Relaxed structures: Im-3m Nb(111) on Pnma BaCu2S2(001)

4 cells of Nb(111) on 2 of BaCu2S2(001), with [1-21] along [010]; the film is strained by −0.8% and −1.4% in the plane and +2.2% along its normal. The learned potential PET-MAD placed the film on the substrate, for up to three pairs of terminations. DFT then relaxed up to 6 Å on each side of the interface, with the rest of the substrate held and the rest of the film rigid, and the same atoms of each slab alone.

The interface (Ba20Cu40Nb52S40), relaxed in r2SCAN+rVV10:
152
Lattice="8.0061 0 0 0 9.1885 0 0 0 50.4" pbc="T T F"
S 3 9.13 6.637
S 7.003 9.13 6.637
Ba 0.998 2.215 6.759
Ba 5.001 2.215 6.759
Ba 0.999 7.1 7.993
Ba 5.002 7.1 7.993
S 3.006 4.504 8.134
S 7.009 4.504 8.134
Cu 3.004 0.512 8.854
Cu 7.007 0.512 8.854
Cu 1.002 3.898 9.456
Cu 5.005 3.898 9.456
S 1.002 1.521 9.593
S 5.005 1.521 9.593
Cu 3.002 5.357 10.347
Cu 7.005 5.357 10.347
S 3.004 7.747 10.323
S 7.007 7.747 10.323
Cu 1.003 8.623 11.122
Cu 5.006 8.623 11.122
S 1.002 4.799 11.659
S 5.005 4.799 11.659
Ba 3.003 2.248 11.777
Ba 7.006 2.248 11.777
Ba 3.002 6.801 13.257
Ba 7.005 6.801 13.257
S 1.001 0.178 13.354
S 5.004 0.178 13.354
Cu 1.001 4.082 13.918
Cu 5.004 4.082 13.918
Cu 3.002 0.753 14.629
Cu 7.005 0.753 14.629
S 3.002 3.15 14.664
S 7.005 3.15 14.664
S 1.001 6.039 15.5
S 5.004 6.039 15.5
Cu 1.001 8.435 15.535
Cu 5.004 8.435 15.535
Cu 3.002 5.106 16.246
Cu 7.005 5.106 16.246
S 3.002 9.011 16.81
S 7.005 9.011 16.81
Ba 1.001 2.387 16.907
Ba 5.004 2.387 16.907
Ba 1.001 6.981 18.417
Ba 5.004 6.981 18.417
S 3.002 4.416 18.514
S 7.005 4.416 18.514
Cu 3.002 0.512 19.078
Cu 7.005 0.512 19.078
S 1.001 1.445 19.824
S 5.004 1.445 19.824
Cu 1.001 3.841 19.789
Cu 5.004 3.841 19.789
Cu 3.002 5.348 20.695
Cu 7.005 5.348 20.695
S 3.002 7.744 20.66
S 7.005 7.744 20.66
Cu 1.001 8.676 21.406
Cu 5.004 8.676 21.406
S 1.001 4.772 21.97
S 5.004 4.772 21.97
Ba 3.002 2.207 22.068
Ba 7.005 2.207 22.068
Ba 3.002 6.801 23.577
Ba 7.005 6.801 23.577
S 1.001 0.178 23.674
S 5.004 0.178 23.674
Cu 1.001 4.082 24.239
Cu 5.004 4.082 24.239
Cu 3.002 0.753 24.949
Cu 7.005 0.753 24.949
S 3.002 3.15 24.984
S 7.005 3.15 24.984
S 1.001 6.039 25.82
S 5.004 6.039 25.82
Cu 1.001 8.435 25.855
Cu 5.004 8.435 25.855
Cu 2.999 5.114 26.488
Cu 7.014 5.071 26.542
S 2.993 9.006 27.119
S 6.989 8.968 27.127
Ba 0.994 2.48 27.319
Ba 4.994 2.52 27.271
S 2.963 4.465 28.689
Ba 4.963 6.837 28.732
S 7.013 4.429 28.82
Ba 0.987 6.86 28.774
Cu 3.001 0.537 29.331
Cu 6.903 0.548 29.263
S 0.891 1.168 30.148
S 4.98 1.371 30.091
Cu 7.198 2.819 30.567
Cu 3.345 4.361 30.896
S 3.03 8.077 31.045
S 6.895 7.343 31.093
Cu 6.023 0.069 31.783
Cu 2.084 2.2 31.801
Cu 5.951 4.465 31.831
Cu 2.043 6.36 31.965
Nb 0.784 8.93 32.345
Nb 4.714 2.223 32.385
Nb 0.622 4.302 32.5
Nb 4.722 6.732 32.479
Nb 7.392 2.09 33.365
Nb 7.442 6.621 33.424
Nb 3.442 9.045 33.398
Nb 3.349 4.41 33.481
Nb 2.066 2.067 34.378
Nb 6.062 4.417 34.408
Nb 6.078 9.036 34.375
Nb 2.057 6.683 34.489
Nb 4.738 6.725 35.342
Nb 0.747 8.964 35.315
Nb 4.739 2.125 35.352
Nb 0.723 4.353 35.372
Nb 7.399 2.091 36.306
Nb 3.409 4.388 36.349
Nb 7.409 6.682 36.34
Nb 3.421 9.016 36.323
Nb 2.048 2.084 37.322
Nb 6.051 4.398 37.334
Nb 2.059 6.689 37.339
Nb 6.059 9.002 37.31
Nb 4.712 2.097 38.253
Nb 0.708 4.394 38.253
Nb 4.712 6.691 38.253
Nb 0.708 8.989 38.253
Nb 7.38 2.097 39.209
Nb 3.377 4.394 39.209
Nb 7.38 6.691 39.209
Nb 3.377 8.988 39.209
Nb 2.043 2.096 40.189
Nb 6.046 4.393 40.189
Nb 2.043 6.691 40.189
Nb 6.046 8.988 40.189
Nb 4.714 2.098 41.12
Nb 0.711 4.395 41.12
Nb 4.714 6.692 41.12
Nb 0.711 8.989 41.12
Nb 7.384 2.098 42.198
Nb 3.381 4.395 42.198
Nb 7.384 6.692 42.198
Nb 3.381 8.989 42.198
Nb 2.047 2.097 43.029
Nb 6.05 4.394 43.029
Nb 2.047 6.691 43.029
Nb 6.05 8.988 43.029
Nb 4.713 2.1 43.745
Nb 0.71 4.398 43.745
Nb 4.713 6.695 43.745
Nb 0.71 8.992 43.745

The strained slab of Im-3m Nb(111) alone (Nb52), relaxed in r2SCAN+rVV10:
52
Lattice="8.0061 0 0 0 9.1885 0 0 0 24" pbc="T T F"
Nb 4.719 2.136 6.556
Nb 0.717 4.431 6.558
Nb 4.723 6.731 6.556
Nb 0.717 9.027 6.556
Nb 7.401 2.137 7.265
Nb 3.398 4.435 7.265
Nb 7.401 6.731 7.266
Nb 3.398 9.028 7.265
Nb 2.086 2.137 8.087
Nb 6.089 4.434 8.087
Nb 2.087 6.732 8.087
Nb 6.089 9.029 8.087
Nb 4.739 2.136 9.155
Nb 0.736 4.433 9.155
Nb 4.739 6.731 9.155
Nb 0.736 9.028 9.155
Nb 7.412 2.136 10.051
Nb 3.409 4.433 10.051
Nb 7.412 6.73 10.051
Nb 3.409 9.027 10.051
Nb 2.074 2.136 11.047
Nb 6.077 4.434 11.047
Nb 2.074 6.73 11.047
Nb 6.077 9.028 11.047
Nb 4.728 2.136 11.999
Nb 0.725 4.434 11.999
Nb 4.728 6.731 11.999
Nb 0.725 9.028 11.999
Nb 7.397 2.136 12.954
Nb 3.394 4.433 12.954
Nb 7.397 6.73 12.954
Nb 3.394 9.027 12.954
Nb 2.059 2.136 13.934
Nb 6.062 4.433 13.934
Nb 2.059 6.73 13.934
Nb 6.062 9.027 13.934
Nb 4.73 2.137 14.865
Nb 0.727 4.434 14.865
Nb 4.73 6.731 14.865
Nb 0.727 9.028 14.865
Nb 7.4 2.137 15.944
Nb 3.397 4.434 15.944
Nb 7.4 6.731 15.944
Nb 3.397 9.028 15.944
Nb 2.063 2.136 16.774
Nb 6.066 4.433 16.774
Nb 2.063 6.73 16.774
Nb 6.066 9.027 16.774
Nb 4.729 2.14 17.491
Nb 0.726 4.437 17.491
Nb 4.729 6.734 17.491
Nb 0.726 9.031 17.491
